Relaxed structures: CsTlBr2

In CsTlBr2, every Br atom was replaced by Cl or I. Each began in the structure of CsTlBr2, and the atoms and the lattice relaxed within its symmetry.

CsTlCl2 (P-3m1), held on the lattice of CsTlBr2, relaxed in PBE (VASP):
{"group": "P-3m1", "cell": {"a": 4.892, "c": 8.552}, "sites": [["Cl", "2d", "1/3", "2/3", 0.7322], ["Cs", "1a", 0, 0, 0], ["Tl", "1b", 0, 0, 0.5]]}
